Relaxed surfaces of CoNi3Te8 (Pmma)

Miller indices refer to the conventional cell with roughly a = 7.5 Å, b = 7.5 Å, c = 10.6 Å. A slab's termination, or an adsorbate's site, needn't be the most stable one. Unless it was free, the lattice is the bulk crystal's, which may come from another functional.

A (001) slab (2 Co, 6 Ni and 16 Te atoms), relaxed in r2SCAN with the first 12 atoms held:
24
Lattice="7.4752 0 0 0 7.5525 0 0 0 22.4477" pbc="T T F"
Te 4.177 3.776 5.305
Te 7.035 3.776 5.305
Te 3.904 0 6.089
Te 7.309 0 6.089
Ni 5.606 1.859 6.073
Ni 5.606 5.693 6.073
Co 0 0 8.639
Co 3.738 0 8.639
Te 5.606 1.727 8.567
Te 5.606 5.825 8.567
Te 1.869 1.727 8.712
Te 1.869 5.825 8.712
Te 0.162 0 11.147
Te 3.576 0 11.147
Te 0.128 3.776 11.245
Te 3.61 3.776 11.245
Ni 1.869 1.912 11.251
Ni 1.869 5.64 11.251
Ni 0.022 3.776 13.737
Ni 3.715 3.776 13.737
Te 1.869 2.084 13.826
Te 1.869 5.469 13.826
Te 5.606 2.311 14.403
Te 5.606 5.242 14.403

A (001) slab (2 Co, 6 Ni and 16 Te atoms), relaxed in r2SCAN with the first 12 atoms held:
24
Lattice="7.4752 0 0 0 7.5525 0 0 0 22.4477" pbc="T T F"
Te 5.606 2.338 5.315
Te 5.606 5.214 5.315
Te 1.869 2.055 6.079
Ni 0.037 3.776 6.065
Ni 3.701 3.776 6.065
Te 1.869 5.498 6.079
Te 0.123 3.776 8.549
Te 3.615 3.776 8.549
Ni 1.869 1.908 8.668
Ni 1.869 5.644 8.668
Te 0.164 0 8.795
Te 3.574 0 8.795
Te 1.869 1.722 11.238
Te 1.869 5.83 11.238
Co 3.748 0 11.274
Co 7.465 0 11.274
Te 5.606 1.713 11.287
Te 5.606 5.84 11.287
Te 3.918 0 13.823
Te 7.295 0 13.823
Ni 5.606 1.866 13.786
Ni 5.606 5.686 13.786
Te 4.169 3.776 14.525
Te 7.044 3.776 14.525

A (001) slab with Cl added as an adsorbate (1 Cl, 2 Co, 6 Ni and 16 Te atoms), relaxed in r2SCAN with the first 12 atoms held:
25
Lattice="7.4752 0 0 0 7.5525 0 0 0 22.4477" pbc="T T F"
Te 4.177 3.776 5.305
Te 7.035 3.776 5.305
Te 3.904 0 6.089
Te 7.309 0 6.089
Ni 5.606 1.859 6.073
Ni 5.606 5.693 6.073
Co 0 0 8.639
Co 3.738 0 8.639
Te 5.606 1.727 8.567
Te 5.606 5.825 8.567
Te 1.869 1.727 8.712
Te 1.869 5.825 8.712
Te 3.62 3.776 11.093
Te 0.208 0 11.153
Te 3.606 0 11.163
Ni 1.908 1.911 11.258
Ni 1.908 5.642 11.258
Te 0.15 3.777 11.428
Ni 3.833 3.775 13.539
Te 5.614 2.078 13.658
Te 5.612 5.474 13.655
Te 1.977 2.112 13.813
Te 1.978 5.44 13.814
Ni 0.039 3.777 13.908
Cl 0.024 3.779 16.112

A (001) slab with Cl added as an adsorbate (1 Cl, 2 Co, 6 Ni and 16 Te atoms), relaxed in r2SCAN with the first 12 atoms held:
25
Lattice="7.4752 0 0 0 7.5525 0 0 0 22.4477" pbc="T T F"
Te 5.606 2.338 5.315
Te 5.606 5.214 5.315
Te 1.869 2.055 6.079
Ni 0.037 3.776 6.065
Ni 3.701 3.776 6.065
Te 1.869 5.498 6.079
Te 0.123 3.776 8.549
Te 3.615 3.776 8.549
Ni 1.869 1.908 8.668
Ni 1.869 5.644 8.668
Te 0.164 0 8.795
Te 3.574 0 8.795
Te 5.612 1.727 11.131
Te 5.612 5.825 11.131
Te 1.879 1.707 11.239
Te 1.879 5.845 11.239
Co 3.763 0 11.289
Co 7.461 0 11.306
Ni 5.608 1.925 13.639
Ni 5.608 5.627 13.639
Te 3.993 0 13.835
Te 7.227 0 13.874
Te 3.998 3.776 13.911
Te 7.243 3.776 13.855
Cl 0.28 3.776 16.184

A (001) slab (2 Co, 6 Ni and 16 Te atoms), relaxed in r2SCAN with the first 12 atoms held:
24
Lattice="7.4752 0 0 0 7.5525 0 0 0 22.4477" pbc="T T F"
Te 4.177 3.776 5.305
Te 7.035 3.776 5.305
Te 3.904 0 6.089
Te 7.309 0 6.089
Ni 5.606 1.859 6.073
Ni 5.606 5.693 6.073
Co 0 0 8.639
Co 3.738 0 8.639
Te 5.606 1.727 8.567
Te 5.606 5.825 8.567
Te 1.869 1.727 8.712
Te 1.869 5.825 8.712
Te 0.171 0 11.158
Te 3.562 0 11.158
Te 0.136 3.777 11.157
Te 3.601 3.776 11.158
Ni 1.867 1.915 11.258
Ni 1.867 5.638 11.258
Ni 3.749 3.775 13.614
Ni 7.454 3.777 13.614
Te 1.864 2.13 13.848
Te 5.602 2.139 13.798
Te 1.865 5.422 13.848
Te 5.6 5.413 13.795

A (001) slab (2 Co, 6 Ni and 16 Te atoms), relaxed in HSE06+D4 with the first 12 atoms held:
24
Lattice="7.4752 0 0 0 7.5525 0 0 0 22.4477" pbc="T T F"
Te 4.177 3.776 5.305
Te 7.035 3.776 5.305
Te 3.904 0 6.089
Te 7.309 0 6.089
Ni 5.606 1.859 6.073
Ni 5.606 5.693 6.073
Co 0 0 8.639
Co 3.738 0 8.639
Te 5.606 1.727 8.567
Te 5.606 5.825 8.567
Te 1.869 1.727 8.712
Te 1.869 5.825 8.712
Te 0.119 3.777 10.937
Te 3.618 3.776 10.937
Te 0.222 0 11.141
Te 3.511 0 11.14
Ni 1.867 1.936 11.194
Ni 1.867 5.617 11.194
Te 5.599 2.07 13.122
Te 5.598 5.482 13.119
Ni 3.786 3.775 13.38
Ni 7.411 3.777 13.379
Te 1.861 2.198 13.742
Te 1.862 5.354 13.743

A (001) slab with Cl added as an adsorbate (1 Cl, 2 Co, 6 Ni and 16 Te atoms), relaxed in HSE06+D4 with the first 12 atoms held:
25
Lattice="7.4752 0 0 0 7.5525 0 0 0 22.4477" pbc="T T F"
Te 4.177 3.776 5.305
Te 7.035 3.776 5.305
Te 3.904 0 6.089
Te 7.309 0 6.089
Ni 5.606 1.859 6.073
Ni 5.606 5.693 6.073
Co 0 0 8.639
Co 3.738 0 8.639
Te 5.606 1.727 8.567
Te 5.606 5.825 8.567
Te 1.869 1.727 8.712
Te 1.869 5.825 8.712
Te 3.597 3.776 10.869
Te 0.125 3.776 11.133
Te 0.213 7.552 11.138
Ni 1.887 1.922 11.187
Ni 1.887 5.629 11.187
Te 3.557 7.552 11.158
Te 5.55 2.02 13.062
Te 5.55 5.527 13.067
Ni 3.806 3.774 13.299
Ni 7.368 3.773 13.573
Te 1.91 2.217 13.697
Te 1.91 5.331 13.697
Cl 7.034 3.772 15.731
